Relaxed surfaces of AlPt3 (Pm-3m)

Miller indices refer to the conventional cell with roughly a = 3.9 Å. A slab's termination, or an adsorbate's site, needn't be the most stable one. Unless it was free, the lattice is the bulk crystal's, which may come from another functional.

A (111) slab (7 Al and 21 Pt atoms), relaxed in r2SCAN with the first 12 atoms held:
28
Lattice="5.5005 0 0 2.7502 4.7635 0 0 0 27.6933" pbc="T T F"
Al 2.75 1.588 11.601
Pt 5.5 1.588 11.601
Pt 4.125 3.97 11.601
Pt 6.876 3.97 11.601
Al 0 0 13.847
Pt 2.75 0 13.847
Pt 1.375 2.382 13.847
Pt 4.125 2.382 13.847
Pt 1.375 0.794 16.092
Pt 4.125 0.794 16.092
Pt 2.75 3.176 16.092
Al 5.5 3.176 16.092
Pt 4.14 2.39 7.133
Pt 6.861 2.39 7.133
Pt 5.5 4.746 7.133
Al 0 0 7.194
Al 5.5 3.176 9.31
Pt 1.377 0.795 9.371
Pt 4.124 0.795 9.371
Pt 2.75 3.174 9.371
Pt 5.5 1.59 18.322
Pt 4.127 3.969 18.322
Pt 6.874 3.969 18.322
Al 2.75 1.588 18.383
Al 0 0 20.499
Pt 2.75 0.017 20.56
Pt 1.39 2.373 20.56
Pt 4.11 2.373 20.56

A (221) slab (8 Al and 24 Pt atoms), relaxed in r2SCAN with the first 12 atoms held:
32
Lattice="5.5005 0 0 2.7502 8.2507 0 0 0 23.9436" pbc="T T F"
Al 2.75 6.417 10.351
Pt 5.5 6.417 10.351
Pt 1.375 4.125 10.999
Pt 4.125 4.125 10.999
Pt 2.75 1.833 11.648
Al 5.5 1.833 11.648
Pt 4.125 7.792 12.296
Pt 6.876 7.792 12.296
Pt 2.75 5.5 12.944
Al 5.5 5.5 12.944
Pt 1.375 3.209 13.592
Pt 4.125 3.209 13.592
Pt 1.422 1.266 7.242
Pt 4.078 1.266 7.242
Pt 2.75 7.284 7.806
Al 5.5 7.307 7.855
Pt 4.107 5.085 8.398
Pt 6.894 5.085 8.398
Al 2.75 2.861 8.909
Pt 5.5 2.804 9.023
Pt 1.37 0.494 9.76
Pt 4.13 0.494 9.76
Pt 5.5 0.905 14.193
Al 2.75 0.909 14.265
Pt 4.1 6.797 14.985
Pt 6.901 6.797 14.985
Al 2.75 4.553 15.482
Pt 5.5 4.594 15.534
Pt 1.386 2.331 16.153
Pt 4.114 2.331 16.153
Al 5.5 0.131 16.602
Pt 2.75 0.072 16.68

A (110) slab (12 Al and 36 Pt atoms), relaxed in r2SCAN with the first 20 atoms held:
48
Lattice="5.5005 0 0 0 7.7788 0 0 0 30.7214" pbc="T T F"
Pt 1.375 1.945 12.61
Pt 4.125 1.945 12.61
Pt 1.375 5.834 12.61
Pt 4.125 5.834 12.61
Al 0 0 13.986
Pt 2.75 0 13.986
Al 0 3.889 13.986
Pt 2.75 3.889 13.986
Pt 1.375 1.945 15.361
Pt 4.125 1.945 15.361
Pt 1.375 5.834 15.361
Pt 4.125 5.834 15.361
Pt 0 0 16.736
Al 2.75 0 16.736
Pt 0 3.889 16.736
Al 2.75 3.889 16.736
Pt 1.375 1.945 18.111
Pt 4.125 1.945 18.111
Pt 1.375 5.834 18.111
Pt 4.125 5.834 18.111
Pt 1.327 5.834 7.305
Pt 4.173 5.834 7.305
Pt 2.75 0.042 8.486
Pt 2.75 3.848 8.486
Al 0 3.921 8.587
Al 0 7.747 8.587
Pt 1.358 1.945 9.726
Pt 4.143 1.945 9.726
Pt 1.393 5.834 9.938
Pt 4.108 5.834 9.938
Pt 0 0.023 11.232
Al 2.75 0.056 11.227
Al 2.75 3.834 11.227
Pt 0 3.866 11.232
Al 0 3.945 19.494
Pt 2.75 3.913 19.489
Al 0 7.723 19.494
Pt 2.75 7.756 19.489
Pt 1.358 1.945 20.783
Pt 4.143 1.945 20.783
Pt 1.392 5.834 20.996
Pt 4.108 5.834 20.996
Al 2.75 0.032 22.134
Al 2.75 3.858 22.134
Pt 0 3.931 22.236
Pt 0 7.737 22.236
Pt 1.423 1.945 23.416
Pt 4.077 1.945 23.416

A (211) slab (14 Al and 42 Pt atoms), relaxed in r2SCAN with the first 20 atoms held:
56
Lattice="5.5005 0 0 0 13.4733 0 0 0 25.3349" pbc="T T F"
Al 0 4.491 11.08
Pt 2.75 4.491 11.08
Al 0 11.228 11.08
Pt 2.75 11.228 11.08
Pt 1.375 0 11.874
Pt 4.125 0 11.874
Pt 1.375 6.737 11.874
Pt 4.125 6.737 11.874
Pt 0 2.246 12.667
Al 2.75 2.246 12.667
Pt 0 8.982 12.667
Al 2.75 8.982 12.667
Pt 1.375 4.491 13.461
Pt 4.125 4.491 13.461
Pt 1.375 11.228 13.461
Pt 4.125 11.228 13.461
Al 0 0 14.255
Pt 2.75 0 14.255
Al 0 6.737 14.255
Pt 2.75 6.737 14.255
Pt 1.373 0.197 7.35
Pt 4.128 0.197 7.35
Pt 2.75 2.397 7.932
Al 0 2.333 8.012
Pt 2.75 8.777 8.048
Al 0 9.079 8.124
Pt 1.366 11.178 8.615
Pt 4.134 11.178 8.615
Pt 1.333 4.556 8.753
Pt 4.168 4.556 8.753
Pt 0 6.853 9.323
Al 2.75 6.669 9.435
Al 2.75 13.402 9.503
Pt 0 13.356 9.579
Pt 1.377 2.226 10.293
Pt 4.123 2.226 10.293
Pt 1.377 9.01 10.352
Pt 4.123 9.01 10.352
Pt 1.377 2.265 15.041
Pt 4.123 2.265 15.041
Pt 1.377 8.955 14.983
Pt 4.123 8.955 14.983
Pt 0 4.609 15.756
Al 2.75 4.562 15.832
Al 2.75 11.296 15.9
Pt 0 11.112 16.012
Pt 1.333 13.409 16.582
Pt 4.168 13.409 16.582
Pt 1.366 6.786 16.72
Pt 4.134 6.786 16.72
Al 0 8.885 17.211
Al 0 2.158 17.323
Pt 2.75 9.187 17.287
Pt 2.75 2.094 17.403
Pt 1.373 4.294 17.985
Pt 4.128 4.294 17.985
